Relaxed crystal structures

NbV2 (Fd-3m), relaxed in r2SCAN:
{"group": "Fd-3m", "origin": 2, "cell": {"a": 7.127}, "sites": [["Nb", "8a", 0.125, 0.125, 0.125], ["V", "16d", 0.5, 0.5, 0.5]]}

Nb3Bi (Pm-3n), relaxed in r2SCAN:
{"group": "Pm-3n", "cell": {"a": 5.354}, "sites": [["Nb", "6c", 0.25, 0, 0.5], ["Bi", "2a", 0, 0, 0]]}

Nb5Bi4 (I4/m), relaxed in r2SCAN:
{"group": "I4/m", "cell": {"a": 10.603, "c": 3.673}, "sites": [["Nb", "2a", 0, 0, 0], ["Nb", "8h", 0.3178, 0.3798, 0], ["Bi", "8h", 0.0575, 0.2948, 0]]}

NbSb2 (C2/m), relaxed in r2SCAN:
{"group": "C2/m", "cell": {"a": 10.283, "b": 3.678, "c": 8.402, "beta": 120.08}, "sites": [["Nb", "4i", 0.1519, 0, 0.1907], ["Sb", "4i", 0.4047, 0, 0.1093], ["Sb", "4i", 0.1489, 0, 0.5354]]}

NbBi2 (C2/m), relaxed in r2SCAN:
{"group": "C2/m", "cell": {"a": 10.788, "b": 3.801, "c": 8.654, "beta": 120.62}, "sites": [["Nb", "4i", 0.1477, 0, 0.1859], ["Bi", "4i", 0.4064, 0, 0.1132], ["Bi", "4i", 0.1525, 0, 0.5396]]}

NbBi2 (I4/mcm), relaxed in r2SCAN:
{"group": "I4/mcm", "cell": {"a": 7.055, "c": 5.958}, "sites": [["Nb", "4a", 0, 0, 0.25], ["Bi", "8h", 0.1558, 0.6558, 0]]}

Nb2Bi (I4/mmm), relaxed in r2SCAN:
{"group": "I4/mmm", "cell": {"a": 4.453, "c": 13.567}, "sites": [["Nb", "4c", 0, 0.5, 0], ["Nb", "4e", 0, 0, 0.378], ["Bi", "4e", 0, 0, 0.1517]]}

Ti2Bi (I4/mmm), no spin, relaxed in r2SCAN:
{"group": "I4/mmm", "cell": {"a": 4.141, "c": 14.292}, "sites": [["Ti", "4c", 0, 0.5, 0], ["Ti", "4e", 0, 0, 0.3514], ["Bi", "4e", 0, 0, 0.1474]]}

NbBi (P4/nmm), relaxed in r2SCAN:
{"group": "P4/nmm", "origin": 2, "cell": {"a": 3.549, "c": 7.971}, "sites": [["Nb", "2c", 0.25, 0.25, 0.0901], ["Bi", "2c", 0.25, 0.25, 0.703]]}

Nb2Bi (I4/mmm), relaxed in PBE:
{"group": "I4/mmm", "cell": {"a": 3.61, "c": 9.484}, "sites": [["Bi", "2a", 0, 0, 0], ["Nb", "4e", 0, 0, 0.3202]]}

Nb3Bi2 (R-3m), relaxed in r2SCAN:
{"group": "R-3m", "cell": {"a": 5.94, "c": 22.026}, "sites": [["Nb", "18h", 0.495, 0.505, 0.1116], ["Bi", "6c", 0, 0, 0.1039], ["Bi", "6c", 0, 0, 0.3325]]}

Nb3Bi (Pm-3n), relaxed in PBE:
{"group": "Pm-3n", "cell": {"a": 5.372}, "sites": [["Nb", "6c", 0.25, 0, 0.5], ["Bi", "2a", 0, 0, 0]]}
